Relaxed surfaces of Sr4MnO6 (R-3c)

Miller indices refer to the conventional cell with roughly a = 9.6 Å, c = 11.8 Å. A slab's termination, or an adsorbate's site, needn't be the most stable one. Unless it was free, the lattice is the bulk crystal's, which may come from another functional.

A (11-20) slab (6 Mn, 36 O and 24 Sr atoms), relaxed in PBEsol:
66
Lattice="6.7621 0 0 0.072 9.5882 0 0 0 28.4516" pbc="T T F"
Sr 0.976 0.677 7.914
Sr 2.441 4.116 7.914
O 0.516 5.758 7.923
O 2.973 8.624 7.923
Sr 5.126 7.191 8.296
O 2.962 1.725 8.561
O 0.455 3.069 8.561
O 4.8 4.797 8.829
O 5.452 9.585 8.829
Sr 5.09 2.397 9.291
Mn 3.453 0 9.421
Mn 6.726 4.794 9.421
Sr 1.745 7.191 9.395
O 1.836 4.851 10.095
O 1.654 9.531 10.095
O 6.395 6.451 10.384
O 3.856 7.931 10.384
Sr 1.709 2.397 10.805
O 3.958 1.037 11.007
O 6.222 3.757 11.007
Sr 4.207 5.396 11.221
Sr 6.044 8.986 11.221
Sr 0.825 5.426 12.459
Sr 2.664 8.956 12.459
O 0.516 1.041 12.661
O 2.901 3.753 12.661
Sr 5.09 2.397 12.923
O 3.031 6.439 13.255
O 0.458 7.943 13.255
O 5.262 4.853 13.601
O 4.989 9.53 13.601
Mn 0 0 14.226
Mn 3.417 4.794 14.226
Sr 5.126 7.191 14.185
Sr 1.709 2.397 14.267
O 1.845 0.059 14.85
O 1.572 4.736 14.85
O 6.376 1.645 15.197
O 3.803 3.149 15.197
Sr 1.744 7.191 15.528
O 3.933 5.835 15.79
O 6.318 8.547 15.79
Sr 4.17 0.633 15.992
Sr 6.009 4.162 15.992
Sr 0.79 0.602 17.23
Sr 2.627 4.192 17.23
O 0.613 5.832 17.445
O 2.876 8.551 17.445
Sr 5.125 7.191 17.647
O 2.978 1.657 18.068
O 0.439 3.137 18.067
O 5.181 0.057 18.356
O 4.998 4.737 18.356
Mn 3.309 0 19.03
Mn 0.108 4.794 19.03
Sr 5.09 2.397 19.057
Sr 1.744 7.191 19.161
O 1.383 0.003 19.623
O 2.034 4.792 19.623
O 6.379 6.519 19.89
O 3.872 7.863 19.89
Sr 1.709 2.397 20.156
O 3.861 0.964 20.528
O 6.318 3.831 20.528
Sr 4.393 5.472 20.538
Sr 5.858 8.911 20.538

A (01-12) slab (6 Mn, 36 O and 24 Sr atoms), relaxed in PBEsol with the first 28 atoms held:
66
Lattice="6.7621 0 0 0 9.5375 0 0 0 30.4049" pbc="T T F"
O 2.929 5.728 12.494
O 6.31 8.578 12.494
O 0.421 1.579 13.117
O 3.802 3.19 13.117
Sr 0.734 6.526 13.517
Sr 4.115 7.781 13.517
Mn 6.69 0 14.147
Mn 3.309 4.769 14.147
O 5.156 5.388 14.081
O 1.775 8.918 14.081
O 4.843 0.619 14.213
O 1.462 4.149 14.213
Sr 2.503 1.757 14.778
Sr 5.884 3.012 14.778
O 2.816 6.348 15.178
O 6.197 7.959 15.178
O 0.308 0.96 15.8
O 3.689 3.809 15.8
Sr 4.982 0 16.544
Sr 1.601 4.769 16.544
Sr 4.982 6.024 16.544
Sr 1.601 8.283 16.544
O 2.893 0.96 17.288
O 6.274 3.809 17.288
O 0.385 6.348 17.911
O 3.766 7.959 17.911
Sr 0.698 1.757 18.311
Sr 4.079 3.012 18.311
O 2.788 1.097 7.911
O 6.169 3.671 7.911
Sr 0.497 1.594 8.56
Sr 3.878 3.175 8.56
O 5.051 0.553 9.227
O 1.671 4.215 9.228
Mn 3.233 0.251 9.373
Mn 6.614 4.517 9.373
O 4.862 5.455 9.46
O 1.481 8.851 9.46
Sr 2.521 6.486 9.994
Sr 5.902 7.82 9.994
O 2.853 1.643 10.492
O 6.234 3.126 10.492
O 0.351 5.795 10.941
O 3.732 8.511 10.94
Sr 5.025 1.253 11.751
Sr 1.644 3.516 11.751
Sr 5.032 4.809 11.766
Sr 1.651 9.497 11.766
O 5.132 0.661 18.848
O 1.751 4.108 18.848
Mn 6.675 4.787 18.974
Mn 3.294 9.52 18.974
O 4.839 5.46 19.109
O 1.458 8.847 19.109
Sr 2.506 6.5 19.44
Sr 5.887 7.806 19.44
O 2.747 1.436 19.984
O 6.128 3.333 19.984
O 0.43 5.8 20.575
O 3.811 8.507 20.575
Sr 4.974 1.531 21.292
Sr 1.593 3.238 21.292
Sr 5.127 5.012 21.516
Sr 1.746 9.294 21.516
O 0.379 1.376 22.097
O 3.76 3.393 22.097

A (12-32) slab (8 Mn, 48 O and 32 Sr atoms), relaxed in PBEsol:
88
Lattice="9.5885 0 0 0.0508 11.6914 0 0 0 26.4324" pbc="T T F"
Sr 7.299 3.195 7.461
O 8.502 5.136 7.944
O 9.516 2.525 7.997
Sr 0.578 6.855 8.133
O 5.218 2.287 8.158
O 1.619 4.613 8.224
Sr 2.36 2.277 8.315
O 0.857 11.221 8.567
Sr 5.567 0.071 8.809
O 7.831 10.766 8.924
Mn 0.025 4.034 9.049
Mn 9.341 9.949 9.191
O 8.589 8.257 9.444
O 2.006 8.369 9.378
Sr 4.277 7.848 9.725
O 7.935 3.434 9.909
Sr 7.349 5.994 9.907
Sr 8.978 1.146 10.017
O 4.913 5.489 10.055
Sr 2.459 10.653 10.204
O 1.156 2.99 10.342
O 3.759 1.002 10.415
Sr 2.538 5.017 10.382
O 0.167 5.609 10.353
O 4.797 10.121 10.519
Sr 5.509 3.003 10.591
O 6.437 0.596 10.908
O 0.092 10.29 10.926
Sr 7.165 9.662 11.188
O 5.945 7.516 11.507
Sr 0.778 7.764 11.507
O 3.282 6.91 11.736
Mn 4.755 0.024 11.763
Mn 4.922 5.876 11.945
O 6.564 4.88 12.137
Sr 9.055 3.998 12.196
O 3.863 4.326 12.329
Sr 2.43 2.05 12.382
O 9.546 1.462 12.608
O 3.175 11.101 12.555
O 4.832 1.546 12.897
Sr 7.203 1.01 13.09
Sr 4.233 8.785 13.059
O 5.854 10.706 13.082
Sr 7.332 6.832 13.342
O 8.732 8.828 13.35
Sr 0.764 10.749 13.373
O 0.115 6.296 13.535
O 4.989 6.381 13.824
O 1.823 8.432 13.877
O 1.083 3.517 14.104
Sr 2.517 5.792 14.05
Sr 5.48 3.844 14.236
O 7.971 2.963 14.295
Mn 0.024 1.966 14.487
O 1.664 0.932 14.696
Mn 0.192 7.818 14.67
Sr 4.169 0.079 14.925
O 8.59 0.326 14.925
Sr 7.421 9.871 15.245
O 8.098 7.247 15.524
O 4.905 9.244 15.506
Sr 9.026 4.839 15.841
O 0.2 9.412 15.914
O 1.188 6.841 16.017
O 4.78 2.233 16.079
Sr 2.408 2.826 16.051
O 3.791 4.852 16.091
Sr 2.538 8.88 16.228
O 0.034 2.353 16.378
Sr 5.557 6.697 16.416
Sr 7.186 1.849 16.525
O 6.6 4.408 16.524
Sr 0.72 11.686 16.707
O 5.997 11.277 16.988
O 2.991 11.165 17.054
Mn 5.245 9.584 17.241
Mn 4.922 3.808 17.384
O 6.755 8.768 17.509
Sr 8.968 7.772 17.623
O 4.141 8.312 17.866
Sr 2.586 5.566 18.117
O 3.328 3.229 18.208
Sr 4.368 0.987 18.3
O 9.317 5.555 18.274
O 5.019 5.318 18.436
O 6.034 2.706 18.488
Sr 7.236 4.647 18.972

A (10-11) slab (4 Mn, 24 O and 16 Sr atoms), relaxed in PBEsol with the first 15 atoms held:
44
Lattice="6.7621 0 0 -0.036 6.762 0 0 0 28.19" pbc="T T F"
Sr 1.601 0.886 12.126
O 5.12 3.861 12.442
O 2.78 5.315 12.535
Mn 3.273 3.471 12.927
O 3.766 1.626 13.32
O 1.426 3.08 13.413
Sr 4.946 6.055 13.728
O 0.385 0.49 14.462
Sr 5.848 2.679 14.618
Sr 1.565 5.17 14.618
O 3.653 3.966 14.774
Sr 2.467 1.794 15.507
O 6.238 5.021 15.823
O 4.807 0.591 15.916
Mn 6.654 0.107 16.308
Sr 1.719 5.406 7.684
O 0.578 0.766 7.761
Sr 5.75 2.747 8.059
O 3.486 3.834 8.144
O 6.459 5.02 8.908
Sr 2.505 1.838 8.958
O 4.87 0.706 9.102
Mn 6.709 0.142 9.442
O 1.794 6.374 9.86
O 0.299 1.997 10.078
Sr 4.099 5.182 10.216
O 2.91 2.954 11.117
Sr 0.739 4.306 11.186
Sr 5.014 1.755 11.298
O 6.179 6.435 11.292
O 1.691 6.359 16.71
O 0.319 1.919 16.752
Sr 4.008 5.199 17.04
O 2.873 3.018 17.683
Sr 5.067 1.926 18.002
Sr 0.581 4.342 18.128
O 6.083 6.527 18.224
Sr 1.609 0.791 18.883
O 4.923 4.009 19.159
O 2.627 5.245 19.366
Mn 3.077 3.358 19.453
O 3.695 1.57 19.87
O 1.432 2.949 19.935
Sr 4.627 6.1 20.218
